Relaxed structures: amorphous Ti65Ta35 oxide

A learned potential made each cell by melting and quenching, and DFT then relaxed it at 0 K.

A cell of the glass, with its volume free (O67Ta10Ti21), relaxed in r2SCAN+rVV10:
98
Lattice="10.7725 0 0 0 10.7725 0 0 0 10.7725" pbc="T T T"
O 7.644 7.737 0.095
Ti 0.788 9.284 0.16
Ta 5.81 1.146 0.283
O 0.783 0.346 0.448
O 4.857 2.826 0.375
O 5.698 9.881 0.422
O 7.505 1.768 0.625
O 1.554 6.525 0.567
O 3.825 8.376 1.046
O 9.832 2.75 1.118
Ta 6.76 6.409 1.155
Ti 0.927 2.085 1.288
O 1.485 3.932 1.416
O 8.357 5.398 1.478
Ta 3.534 3.834 1.64
O 5.525 4.894 1.816
O 1.247 8.701 1.802
O 2.766 1.99 1.938
Ti 2.676 7.234 2.145
O 5.325 0.784 2.16
O 6.081 7.897 2.194
O 9.605 7.53 2.324
Ti 4.966 9.608 2.292
O 3.153 5.549 2.451
Ti 9.344 3.042 2.917
O 0.089 1.737 3.012
O 10.247 4.58 3.14
O 3.454 10.344 3.11
O 4.497 3.254 3.313
Ta 9.025 5.997 3.318
Ti 0.168 8.318 3.333
O 7.068 6.17 3.374
Ti 3.836 1.28 3.531
O 4.06 7.982 3.473
O 7.625 3.588 3.57
Ti 5.859 4.486 3.665
O 1.742 7.358 3.823
O 6.163 9.614 3.86
O 10.657 9.944 3.912
Ti 5.886 7.585 4.129
O 8.397 0.537 4.215
Ti 10.258 0.831 4.536
O 2.423 1.756 4.622
O 4.999 5.874 4.62
O 10.075 7.206 4.639
O 5.192 1.174 4.875
O 9.555 2.709 4.884
Ta 6.769 0.217 5.109
Ti 3.095 7.97 5.178
O 8.619 5.444 5.284
O 7.304 7.756 5.464
O 6.161 4.005 5.669
O 4.859 8.421 5.75
Ta 8.069 3.548 5.816
O 2.148 9.356 5.753
O 0.466 0.785 6.056
O 3.27 3.836 6.178
Ta 2.079 2.438 6.336
Ta 9.033 7.262 6.309
O 7.506 1.753 6.427
O 3.075 6.539 6.426
Ti 4.739 5.019 6.522
O 9.834 9.006 6.522
O 6.92 10.12 6.761
O 0.594 3.409 6.942
Ti 0.693 9.73 6.924
Ti 6.112 8.16 7.15
O 5.623 6.456 7.271
O 10.163 6.236 7.406
O 8.724 4.042 7.459
O 2.778 1.449 7.782
O 7.93 7.651 7.937
O 1.206 8.194 7.852
Ti 10.46 4.555 8.064
Ti 2.307 6.852 8.096
Ti 7.551 0.78 8.188
O 4.843 4.242 8.216
O 0.643 10.767 8.473
O 5.429 9.03 8.622
O 1.492 5.288 8.697
O 8.809 1.929 8.985
O 6.117 1.217 9.089
O 3.518 7.438 9.248
O 8.151 10.16 9.227
Ta 2.057 0.805 9.449
Ti 8.521 8.465 9.525
O 10.218 4.335 9.873
Ti 5.296 4.435 9.917
O 2.25 9.482 9.868
O 7.112 3.991 10.013
O 3.866 0.371 10.12
O 10.235 8.432 10.124
Ta 4.202 9.105 10.051
O 1.526 2.448 10.167
Ti 8.62 3.061 10.337
O 5.664 6.162 10.379
O 3.354 4.655 10.629
Ti 1.419 4.963 10.575
